Relaxed structures from a DFT study of gaseous Ge(SH); name: (sulfanyl)germanium

They can include metastable forms and fragments. An ion may have rearranged or come apart. Learned potentials proposed many of the starting structures.

The neutral form of Ge(SH) (1 Ge, 1 H and 1 S atoms, doublet), relaxed in ωB97X-D3(BJ):
3
pbc="F F F"
Ge 0.061 -1.286 -0.945
S -0.41 0.125 0.671
H 0.348 1.161 0.275

The cation of Ge(SH) (1 Ge, 1 H and 1 S atoms, charge +1, singlet), relaxed in ωB97X-D3(BJ):
3
pbc="F F F"
Ge 0.052 -1.18 -0.898
S -0.42 0.115 0.729
H 0.367 1.066 0.169

The anion of Ge(SH) (1 Ge, 1 H and 1 S atoms, charge -1, triplet), relaxed in ωB97X-D3(BJ):
3
pbc="F F F"
Ge 0.137 -1.324 -1.053
S -0.456 0.145 0.706
H 0.318 1.178 0.347
